Relaxed structures: P4/nmm BiOF(001) on P63/mmc GaS(0001)

5 cells of BiOF(001) on 6 of GaS(0001), with [100] along [11-20]; the film is strained by −0.3% and −4.0% in the plane and +2.6% along its normal. The learned potential PET-MAD placed the film on the substrate, for up to three pairs of terminations. DFT then relaxed up to 6 Å on each side of the interface, with the rest of the substrate held and the rest of the film rigid, and the same atoms of each slab alone.

The interface (30 Bi, 30 F, 36 Ga, 30 O and 36 S atoms), relaxed in r2SCAN+rVV10:
162
Lattice="3.5784 0 0 0 18.5939 0 0 0 53.76" pbc="T T F"
S 0 2.069 6.978
S 1.789 5.168 6.978
S 0 8.267 6.978
S 1.789 11.366 6.978
S 0 14.465 6.978
S 1.789 17.564 6.978
Ga 1.789 1.036 8.058
Ga 0 4.135 8.058
Ga 1.789 7.234 8.058
Ga 0 10.333 8.058
Ga 1.789 13.432 8.058
Ga 0 16.53 8.058
Ga 1.791 1.032 10.504
Ga 0.002 4.131 10.504
Ga 1.791 7.23 10.504
Ga 0.002 10.329 10.504
Ga 1.791 13.428 10.504
Ga 0.002 16.527 10.504
S 0 2.066 11.58
S 1.789 5.165 11.58
S 0 8.264 11.58
S 1.789 11.363 11.58
S 0 14.462 11.58
S 1.789 17.561 11.58
S 1.789 1.033 14.731
S 0 4.132 14.731
S 1.789 7.231 14.731
S 0 10.33 14.731
S 1.789 13.429 14.731
S 0 16.528 14.731
Ga 0 2.066 15.805
Ga 1.789 5.165 15.805
Ga 0 8.264 15.805
Ga 1.789 11.363 15.805
Ga 0 14.462 15.805
Ga 1.789 17.561 15.805
Ga 0 2.066 18.242
Ga 1.789 5.165 18.242
Ga 0 8.264 18.242
Ga 1.789 11.363 18.242
Ga 0 14.462 18.242
Ga 1.789 17.561 18.242
S 1.789 1.033 19.315
S 0 4.132 19.315
S 1.789 7.231 19.315
S 0 10.33 19.315
S 1.789 13.429 19.315
S 0 16.528 19.315
S 0 2.066 22.466
S 1.789 5.165 22.466
S 0 8.264 22.466
S 1.789 11.363 22.466
S 0 14.462 22.466
S 1.789 17.561 22.466
Ga 1.79 1.031 23.544
Ga 0 4.132 23.542
Ga 1.79 7.236 23.545
Ga 3.578 10.329 23.526
Ga 1.79 13.432 23.53
Ga 3.578 16.524 23.531
Ga 3.575 10.336 25.948
Ga 1.79 1.017 25.99
Ga 0 4.136 25.992
Ga 1.79 7.244 25.989
Ga 1.791 13.442 25.956
Ga 3.577 16.508 25.961
S 1.784 11.374 27.001
S 0.004 14.451 27.046
S 1.787 17.534 27.04
S 0.002 2.059 27.059
S 1.789 5.178 27.063
S 0.002 8.284 27.054
F 1.919 3.58 29.849
F 1.922 0.088 29.888
F 1.906 7.398 29.852
F 1.929 11.067 29.945
F 1.901 14.815 29.852
Bi 0.122 1.887 30.639
Bi 0.128 5.621 30.648
Bi 0.126 9.329 30.668
Bi 0.126 13.055 30.662
Bi 0.126 16.762 30.661
O 0.12 14.89 31.937
O 1.915 1.867 32.028
O 0.125 3.74 31.954
O 1.916 5.584 31.973
O 0.126 7.437 31.951
O 1.916 9.298 32.019
O 0.128 11.167 31.979
O 1.914 13.025 31.997
O 1.914 16.741 31.971
O 0.129 18.589 31.965
Bi 1.917 0.027 33.292
Bi 1.915 3.728 33.282
Bi 1.916 7.44 33.303
Bi 1.917 11.166 33.298
Bi 1.911 14.892 33.304
F 0.127 5.611 34.146
F 0.125 16.669 34.146
F 0.129 1.842 34.164
F 0.129 9.272 34.161
F 0.125 13.064 34.157
F 1.915 0.01 36.105
F 1.915 3.729 36.105
F 1.915 7.448 36.105
F 1.915 11.167 36.105
F 1.915 14.886 36.105
Bi 0.122 1.871 36.964
Bi 0.122 5.59 36.964
Bi 0.122 9.309 36.964
Bi 0.122 13.027 36.964
Bi 0.122 16.746 36.964
O 0.122 0.011 38.274
O 1.911 1.871 38.316
O 0.122 3.73 38.274
O 1.911 5.59 38.316
O 0.122 7.449 38.274
O 1.911 9.308 38.316
O 0.122 11.168 38.274
O 1.911 13.027 38.316
O 0.122 14.886 38.274
O 1.911 16.746 38.316
Bi 1.911 0.011 39.626
Bi 1.911 3.73 39.626
Bi 1.911 7.448 39.626
Bi 1.911 11.167 39.626
Bi 1.911 14.886 39.626
F 0.12 1.869 40.481
F 0.12 5.588 40.481
F 0.12 9.307 40.481
F 0.12 13.025 40.481
F 0.12 16.744 40.481
F 1.896 0.01 42.438
F 1.896 3.729 42.438
F 1.896 7.447 42.438
F 1.896 11.166 42.438
F 1.896 14.885 42.438
Bi 0.095 1.851 43.312
Bi 0.095 5.569 43.312
Bi 0.095 9.288 43.312
Bi 0.095 13.007 43.312
Bi 0.095 16.726 43.312
O 0.098 0 44.608
O 0.098 3.718 44.608
O 0.098 7.437 44.608
O 0.098 11.156 44.608
O 0.098 14.875 44.608
O 1.889 1.854 44.654
O 1.889 5.572 44.654
O 1.889 9.291 44.654
O 1.889 13.01 44.654
O 1.889 16.729 44.654
Bi 1.874 3.643 45.963
Bi 1.874 7.361 45.963
Bi 1.874 11.08 45.963
Bi 1.874 14.799 45.963
Bi 1.874 18.518 45.963
F 0.12 2.029 46.779
F 0.12 5.747 46.779
F 0.12 9.466 46.779
F 0.12 13.185 46.779
F 0.12 16.904 46.779

The strained slab of P4/nmm BiOF(001) alone (30 Bi, 30 F and 30 O atoms), relaxed in r2SCAN+rVV10:
90
Lattice="3.5784 0 0 0 18.5939 0 0 0 30.24" pbc="T T F"
F 1.919 0.125 6.669
F 1.919 3.84 6.67
F 1.919 7.557 6.672
F 1.92 11.28 6.669
F 1.92 14.994 6.668
Bi 0.127 1.782 7.471
Bi 0.127 5.5 7.47
Bi 0.128 9.217 7.468
Bi 0.129 12.936 7.469
Bi 0.128 16.656 7.468
O 1.917 1.845 8.813
O 0.128 3.7 8.772
O 1.917 5.563 8.812
O 0.13 7.419 8.772
O 1.918 9.282 8.812
O 0.13 11.136 8.772
O 1.92 13 8.812
O 0.129 14.856 8.77
O 1.918 16.72 8.812
O 0.127 18.574 8.771
Bi 1.916 3.686 10.114
Bi 1.917 7.405 10.113
Bi 1.918 11.123 10.114
Bi 1.918 14.843 10.113
Bi 1.916 18.561 10.113
F 0.129 1.872 10.968
F 0.127 5.593 10.969
F 0.13 9.312 10.967
F 0.13 13.031 10.971
F 0.129 16.75 10.97
F 1.931 3.716 12.932
F 1.931 7.435 12.932
F 1.931 11.154 12.932
F 1.931 14.872 12.932
F 1.931 18.591 12.932
Bi 0.138 1.858 13.791
Bi 0.138 5.577 13.791
Bi 0.138 9.296 13.791
Bi 0.138 13.014 13.791
Bi 0.138 16.733 13.791
O 1.927 1.858 15.143
O 0.138 3.717 15.1
O 1.927 5.576 15.143
O 0.138 7.436 15.1
O 1.927 9.295 15.143
O 0.138 11.155 15.1
O 1.927 13.014 15.143
O 0.138 14.873 15.1
O 1.927 16.733 15.143
O 0.138 18.592 15.1
Bi 1.926 3.716 16.453
Bi 1.926 7.435 16.453
Bi 1.926 11.154 16.453
Bi 1.926 14.873 16.453
Bi 1.926 18.592 16.453
F 0.135 1.856 17.308
F 0.135 5.575 17.308
F 0.135 9.293 17.308
F 0.135 13.012 17.308
F 0.135 16.731 17.308
F 1.911 3.715 19.265
F 1.911 7.434 19.265
F 1.911 11.153 19.265
F 1.911 14.872 19.265
F 1.911 18.59 19.265
Bi 0.111 1.837 20.139
Bi 0.111 5.556 20.139
Bi 0.111 9.275 20.139
Bi 0.111 12.994 20.139
Bi 0.111 16.712 20.139
O 0.114 3.705 21.435
O 0.114 7.424 21.435
O 0.114 11.143 21.435
O 0.114 14.861 21.435
O 0.114 18.58 21.435
O 1.904 1.841 21.481
O 1.904 5.559 21.481
O 1.904 9.278 21.481
O 1.904 12.997 21.481
O 1.904 16.716 21.481
Bi 1.89 3.629 22.79
Bi 1.89 7.348 22.79
Bi 1.89 11.067 22.79
Bi 1.89 14.786 22.79
Bi 1.89 18.505 22.79
F 0.136 2.015 23.606
F 0.136 5.734 23.606
F 0.136 9.453 23.606
F 0.136 13.172 23.606
F 0.136 16.891 23.606
